Relaxed structures: monolayer Bi2Te3 on Pd(111)

The learned potential PET-MAD placed the sheet on the contact. DFT then relaxed the sheet and the contact's outer planes.

The sheet on a slab of the contact (Bi6Pd28Te9), relaxed in r2SCAN+rVV10:
43
Lattice="0 7.5726 0 -6.5581 -3.7863 0 0 0 30.3635" pbc="T T F"
Pd -4.684 -1.623 7.035
Pd 0 0 7.035
Pd -2.811 0.541 7.035
Pd -5.621 1.082 7.035
Pd -0.937 2.704 7.035
Pd -3.747 3.245 7.035
Pd -1.874 5.409 7.035
Pd -3.123 -1.082 9.196
Pd -5.933 -0.541 9.196
Pd -1.249 1.082 9.196
Pd -4.06 1.623 9.196
Pd -2.186 3.786 9.196
Pd -4.997 4.327 9.196
Pd -0.312 5.95 9.196
Pd -6.246 -2.164 11.33
Pd -1.561 -0.541 11.33
Pd -4.372 0 11.33
Pd -2.498 2.164 11.33
Pd -5.309 2.704 11.33
Pd -0.625 4.327 11.33
Pd -3.435 4.868 11.33
Pd -4.688 -1.645 13.534
Pd 0 0 13.464
Pd -2.79 0.549 13.534
Pd -5.639 1.096 13.533
Pd -0.895 2.675 13.537
Pd -3.795 3.224 13.537
Pd -1.869 5.461 13.536
Te -4.373 0.002 15.58
Te -2.186 3.788 15.563
Te -0.001 0.005 15.947
Bi -2.263 -1.301 17.484
Bi -6.556 -1.171 17.487
Bi -4.299 2.482 17.483
Te -4.413 -2.529 19.533
Te -2.159 1.236 19.533
Te -6.546 1.306 19.533
Bi -4.373 0.004 21.582
Bi -0.001 0.005 21.628
Bi -2.187 3.791 21.592
Te -4.358 2.527 23.321
Te -0.007 2.543 23.321
Te -2.196 6.303 23.321

The sheet on a slab of the contact (Bi6Pd35Te9), relaxed in r2SCAN+rVV10:
50
Lattice="0 7.5726 0 -6.5581 -3.7863 0 0 0 32.5333" pbc="T T F"
Pd -6.246 -2.164 7.052
Pd -1.561 -0.541 7.052
Pd -4.372 0 7.052
Pd -2.498 2.164 7.052
Pd -5.309 2.704 7.052
Pd -0.625 4.327 7.052
Pd -3.435 4.868 7.052
Pd -4.684 -1.623 9.211
Pd 0 0 9.211
Pd -2.811 0.541 9.211
Pd -5.621 1.082 9.211
Pd -0.937 2.704 9.211
Pd -3.747 3.245 9.211
Pd -1.874 5.409 9.211
Pd -3.123 -1.082 11.34
Pd -5.933 -0.541 11.34
Pd -1.249 1.082 11.34
Pd -4.06 1.623 11.34
Pd -2.186 3.786 11.34
Pd -4.997 4.327 11.34
Pd -0.312 5.95 11.34
Pd -6.246 -2.164 13.487
Pd -1.561 -0.541 13.487
Pd -4.372 0 13.487
Pd -2.498 2.164 13.487
Pd -5.309 2.704 13.487
Pd -0.625 4.327 13.487
Pd -3.435 4.868 13.487
Pd -3.748 3.245 15.617
Pd -4.644 -1.652 15.702
Pd -2.829 0.552 15.694
Pd -5.616 1.129 15.703
Pd -0.981 2.684 15.703
Pd -6.538 3.796 15.693
Pd -1.875 5.386 15.693
Te -5.933 -0.544 17.726
Te -1.56 -0.544 17.738
Te -3.746 3.239 18.102
Bi -3.742 -1.725 19.647
Bi -6.007 1.941 19.648
Bi -1.489 1.933 19.65
Te -5.904 -3.098 21.697
Te -3.736 0.754 21.697
Te -1.599 4.492 21.697
Bi -1.56 -0.547 23.748
Bi -5.932 -0.547 23.761
Bi -3.746 3.239 23.794
Te -3.75 -1.796 25.489
Te -5.941 1.968 25.489
Te -1.547 1.974 25.489
